Relaxed point defects in CdSnSbP (I212121)

Each is one defect in a periodic cell, named by the atoms that it adds and removes. Nearby atoms may have rearranged, and its site needn't be the most stable one. Unless it was free, the lattice is the bulk crystal's, which may come from another functional.

Sn in place of one P atom (Cd32P31Sb32Sn33, charge -1), relaxed in r2SCAN+rVV10:
128
Lattice="0 -12.2553 -12.2914 0 12.2553 -12.2914 12.5315 -12.2553 0" pbc="T T T"
Sn 3.168 -1.616 -22.975
Cd 12.346 -10.563 -22.883
Sn 9.369 -7.612 -22.94
Cd 6.287 -4.619 -22.795
P 10.808 -9.111 -21.483
P 7.918 -6.106 -21.491
P 4.647 -3.118 -21.53
Sn 1.444 -0.017 -21.512
Cd 6.253 -7.647 -20.231
Cd 12.323 -13.939 -20.127
Sn 9.4 -10.713 -20.062
Sn 3.144 -4.589 -20.08
Sb 1.572 -2.953 -18.452
Sb 10.912 -12.322 -18.368
Sb 7.82 -9.09 -18.439
Sb 4.687 -6.214 -18.427
Sb 10.96 -6.204 -18.442
Sb 7.819 -2.948 -18.437
Sb 4.693 -0.021 -18.448
Sb 1.596 3.218 -18.396
Sn 6.264 -10.719 -16.801
Sn 0.045 -4.584 -16.804
Sn 6.266 -4.592 -16.812
Sn 12.527 -4.596 -16.802
Sn 0.027 1.548 -16.819
Sn 6.281 1.517 -16.801
Cd 3.152 -1.499 -16.67
Cd 9.374 -13.793 -16.598
Cd 3.138 -7.665 -16.623
Cd 9.401 -7.657 -16.639
Cd 9.405 -1.537 -16.628
Cd 3.15 4.612 -16.596
P 11.081 -15.316 -15.376
P 7.729 -12.239 -15.359
P 4.8 -9.197 -15.351
P 11.073 -9.191 -15.372
P 1.473 -6.127 -15.367
P 7.731 -6.124 -15.365
P 4.798 -3.05 -15.383
P 11.075 -3.06 -15.357
P 1.469 0.002 -15.368
P 7.738 -0.002 -15.361
P 4.82 3.062 -15.362
P 1.45 6.125 -15.366
Cd 9.418 -16.852 -14.098
Cd 3.154 -10.749 -14.061
Cd 9.404 -10.713 -14.096
Cd 3.134 -4.584 -14.112
Cd 9.399 -4.592 -14.09
Cd 3.135 1.537 -14.1
Sn 6.29 -13.786 -13.93
Sn 0.041 -7.665 -13.924
Sn 6.269 -7.658 -13.918
Sn 12.528 -7.658 -13.925
Sn 0.003 -1.527 -13.927
Sn 6.27 -1.533 -13.93
Sb 10.978 -18.305 -12.302
Sb 7.847 -15.419 -12.301
Sb 4.714 -12.221 -12.296
Sb 10.962 -12.162 -12.292
Sb 1.574 -9.289 -12.286
Sb 7.825 -9.293 -12.292
Sb 4.686 -6.029 -12.307
Sb 10.961 -6.04 -12.287
Sb 1.569 -3.151 -12.295
Sb 7.824 -3.155 -12.29
Sb 4.704 0.097 -12.297
Sb 10.929 0.074 -12.341
Sb 1.568 2.976 -12.294
Sb 7.854 2.982 -12.284
Sb 4.704 6.216 -12.305
Sb 1.6 9.042 -12.332
Sn 9.389 -13.787 -10.661
Sn 3.146 -7.663 -10.653
Sn 9.394 -7.675 -10.667
Sn 3.139 -1.532 -10.666
Sn 9.401 -1.541 -10.662
Sn 3.139 4.593 -10.664
Cd 12.527 -16.849 -10.496
Cd 6.236 -10.73 -10.494
Cd 6.258 -4.603 -10.499
Cd 0.003 1.531 -10.492
Cd 6.28 1.53 -10.495
Cd 0.024 7.655 -10.501
P 10.862 -15.313 -9.219
P 7.923 -12.255 -9.219
P 10.863 -9.196 -9.216
P 4.647 -9.135 -9.201
P 7.916 -6.151 -9.239
P 1.674 -6.115 -9.226
P 4.605 -3.059 -9.215
P 10.802 -3.149 -9.24
P 1.674 0 -9.22
P 7.945 0.001 -9.218
P 4.605 3.061 -9.221
P 1.674 6.114 -9.211
Cd 6.225 -13.773 -7.941
Cd 0.02 -7.651 -7.933
Cd 12.523 -7.659 -7.939
Cd 6.286 -7.638 -7.929
Cd 0 -1.528 -7.944
Cd 6.277 -1.528 -7.943
Sn 9.39 -16.831 -7.768
Sn 9.391 -10.724 -7.774
Sn 3.152 -10.633 -7.77
Sn 3.141 -4.594 -7.773
Sn 9.365 -4.65 -7.785
Sn 3.14 1.531 -7.773
Sb 7.847 -2.979 -6.152
Sb 10.964 -12.344 -6.144
Sb 7.842 -9.094 -6.133
Sb 4.704 -6.213 -6.134
Sb 10.981 -6.199 -6.13
Sb 1.568 -2.971 -6.144
Sb 4.705 -0.092 -6.142
Sb 1.568 3.155 -6.143
Sn 6.277 -4.592 -4.517
Sn 0.004 1.525 -4.508
Cd 9.421 -7.661 -4.338
Cd 3.138 -1.535 -4.338
P 11.083 -9.195 -3.059
P 7.741 -6.128 -3.073
P 4.817 -3.063 -3.077
P 1.475 0 -3.065
Cd 9.389 -10.721 -1.823
Cd 3.144 -4.615 -1.842
Sn 6.281 -7.668 -1.628
Sn 0.031 -1.548 -1.615
